Relaxed surfaces of Pt2Ca11O36Na2Mg21 (Cm)

Miller indices refer to the conventional cell with roughly a = 11.0 Å, b = 6.2 Å, c = 23.0 Å, beta = 91.3°. A slab's termination, or an adsorbate's site, needn't be the most stable one. Unless it was free, the lattice is the bulk crystal's, which may come from another functional.

A (110) slab (22 Ca, 42 Mg, 4 Na, 72 O and 4 Pt atoms), relaxed in r2SCAN with the first 60 atoms held:
144
Lattice="6.3031 0 0 -0.4546 23.0067 0 0 0 25.836" pbc="T T F"
O 3.975 14.134 10.914
O 1.182 21.764 11
O 3.97 21.763 10.996
O 1.119 13.938 11.074
Mg 1.013 18.062 11.088
Mg 4.207 18.055 11.089
Mg 1.444 2.728 11.157
Mg 4.636 2.731 11.16
O 1.437 6.258 11.17
O 4.578 6.254 11.166
Mg 4.554 10.33 11.199
Mg 1.431 10.356 11.265
O 3.063 1.351 11.837
O 6.217 1.452 12.04
Mg 2.83 12.75 12.03
Pt 5.981 12.799 12.034
O 2.641 16.859 11.97
O 5.82 16.857 11.988
Mg 2.613 20.373 12.015
Na 5.772 20.448 12.001
Mg 3.038 5.051 12.077
Mg 6.194 5.064 12.068
O 3.064 9.109 12.101
O -0.11 9.157 12.113
Ca 4.252 15.358 12.816
Ca 1.5 0.034 12.922
Ca 4.65 0.034 12.922
O 1.42 3.865 12.92
O 4.709 3.86 12.926
Ca 1.131 15.38 12.885
O 1.123 19.219 12.923
O 4.142 19.221 12.913
Ca 1.477 7.674 12.995
Ca 4.632 7.673 12.988
O 4.58 11.547 12.972
O 1.654 11.355 13.136
Na 3.076 2.635 13.843
Mg 6.235 2.699 13.828
O 2.778 13.911 13.8
O 5.889 13.908 13.783
Mg 2.66 17.998 13.779
Mg 5.808 18.032 13.754
O 2.632 21.626 13.804
O -0.093 6.228 13.876
O 3.06 6.202 13.874
Mg 3.062 10.237 13.92
Mg -0.055 10.327 13.891
O 5.783 21.73 14.008
Mg 1.298 12.719 14.737
Mg 4.46 12.705 14.739
O 1.11 16.828 14.676
O 4.223 16.838 14.651
Mg 1.101 20.343 14.687
Mg 4.211 20.342 14.683
O 1.363 1.318 14.843
O 4.875 1.317 14.846
Mg 1.519 5.021 14.761
Mg 4.642 5.017 14.756
O 1.514 9.078 14.839
O 4.64 9.134 14.8
Ca 0.998 21.239 7.021
Ca 1.813 5.923 7.055
O 4.141 10.823 7.392
Ca 4.728 8.549 7.486
Mg 3.927 12.837 7.633
O 1.874 3.907 7.736
O 1.093 19.204 7.71
O 1.12 11.114 7.957
O 3.546 6.616 8.163
O 2.488 13.886 8.219
Na 0.028 2.661 8.297
O 0.133 6.21 8.442
O 5.65 13.213 8.432
O 5.73 21.468 8.428
Mg 2.416 18.039 8.615
Mg 5.901 18.037 8.602
O 2.488 21.725 8.618
Mg 2.736 10.421 8.748
Mg 5.645 11.149 8.653
Mg 2.915 2.669 8.771
O 4.152 17.146 8.972
Mg 1.29 12.705 9.221
O 0.976 16.887 9.331
O 4.384 1.47 9.372
Mg 4.767 5.403 9.361
Mg 4.142 20.613 9.375
O 1.617 1.387 9.457
O 1.535 9.093 9.519
O 4.628 9.237 9.468
Mg 0.976 20.418 9.493
Mg 1.357 4.997 9.574
Ca 5.687 15.043 9.674
Ca 2.597 15.385 9.777
Ca 6.146 0.096 9.956
Pt 3.016 0.065 10.174
Ca 3.047 7.717 10.186
Ca -0.043 7.82 10.191
O 2.602 19.293 10.228
O 5.707 19.263 10.153
O 3.015 3.909 10.327
O 6.14 3.883 10.261
O 2.858 11.493 10.417
O -0.13 11.49 10.556
O 6.034 11.715 15.36
O 5.817 19.189 15.52
O -0.034 3.782 15.611
O 3.006 11.55 15.564
O 2.629 19.201 15.573
Pt 6.238 0.008 15.668
O 3.072 3.819 15.706
Ca 2.826 15.243 15.728
Ca 5.882 15.441 15.659
Ca -0.086 7.752 15.874
Ca 2.597 22.982 15.876
Ca 3.066 7.712 15.989
Mg 1.203 17.874 16.342
Mg 4.195 18.086 16.316
Mg 4.652 2.653 16.35
O 4.376 21.707 16.376
Mg 1.518 2.455 16.468
O 4.703 6.174 16.496
Mg 4.575 10.384 16.516
O 0.838 21.603 16.484
Mg 1.75 10.354 16.643
O 1.128 14.041 16.628
O 4.535 13.906 16.717
O 1.523 5.942 16.812
Mg -0.124 12.55 17.15
Mg 5.646 20.429 17.101
O 6.175 1.358 17.228
Mg 6.115 5.029 17.211
Mg 3.292 5.022 17.264
O 3.114 1.611 17.416
O 3.197 9.317 17.363
O -0.166 16.871 17.432
O 2.753 16.899 17.405
Na 2.752 20.467 17.541
O 0.016 10.65 17.58
O 4.781 3.882 18.136
O 4.53 19.233 18.12
Ca 1.253 15.392 18.352
Pt 4.431 14.19 18.632
Ca 4.687 1.837 18.824
Ca 4.483 17.186 18.837

A (001) slab (11 Ca, 21 Mg, 2 Na, 36 O and 2 Pt atoms), relaxed in r2SCAN with the first 44 atoms held:
72
Lattice="6.2079 0 0 -3.104 5.4858 0 0 0 38.0252" pbc="T T F"
Mg 1.569 0.9 12.516
Mg 4.639 0.9 12.516
Mg 3.104 3.605 12.515
Na 0 3.641 12.591
O 3.104 1.79 13.789
O 0 1.571 13.895
O -1.728 4.633 13.895
O 1.728 4.633 13.895
Ca 1.552 2.709 15.194
Ca 4.656 2.709 15.194
Ca 0 5.453 15.193
Pt 3.104 5.452 15.196
O 1.377 0.786 16.499
O 4.831 0.786 16.499
O 3.104 3.845 16.499
O 0 3.63 16.602
Na 3.104 1.778 17.805
Mg 0 1.814 17.871
Mg -1.535 4.52 17.868
Mg 1.535 4.52 17.868
O -1.49 2.741 19.02
O 1.49 2.741 19.02
O 0 5.361 19.025
O 3.104 5.445 18.994
Mg 1.562 0.862 20.201
Mg 4.646 0.862 20.201
Mg 0 3.605 20.214
Mg 3.104 3.578 20.197
O 0 1.747 21.394
O 3.104 1.76 21.372
O -1.554 4.502 21.398
O 1.554 4.502 21.398
Ca 1.545 2.684 22.833
Ca 4.663 2.684 22.833
Ca 0 5.427 22.834
Ca 3.104 5.41 22.838
O 1.531 0.874 24.259
O 4.677 0.874 24.259
O 0 3.604 24.307
O 3.104 3.575 24.315
Mg 3.104 1.762 25.408
Mg 0 1.72 25.47
Mg -1.509 4.52 25.497
Mg 1.509 4.52 25.497
Ca -1.56 2.77 7.676
Ca -3.079 5.475 7.672
Ca -0.013 5.453 7.686
O 4.663 0.926 8.94
O 1.552 0.841 8.993
O -0.053 3.689 9.027
O 3.156 3.706 8.989
Mg 3.065 1.838 10.15
Mg 0.049 1.871 10.167
Mg 1.545 4.486 10.18
Mg -1.54 4.556 10.237
O 3.109 0.065 11.348
O 1.609 2.685 11.338
O 4.589 2.675 11.348
O 3.099 5.46 11.381
O 1.532 2.676 26.599
O 4.683 2.688 26.647
O 3.125 5.406 26.614
O -0.003 5.38 26.659
Pt -0.014 3.58 27.809
Mg 1.529 0.759 27.921
Mg 3.152 3.601 27.889
Mg 4.563 0.874 28.17
O -1.481 4.439 28.836
O 2.965 1.821 28.914
O 0.002 1.854 28.872
O 1.488 4.433 28.878
Ca 1.534 2.69 30.175
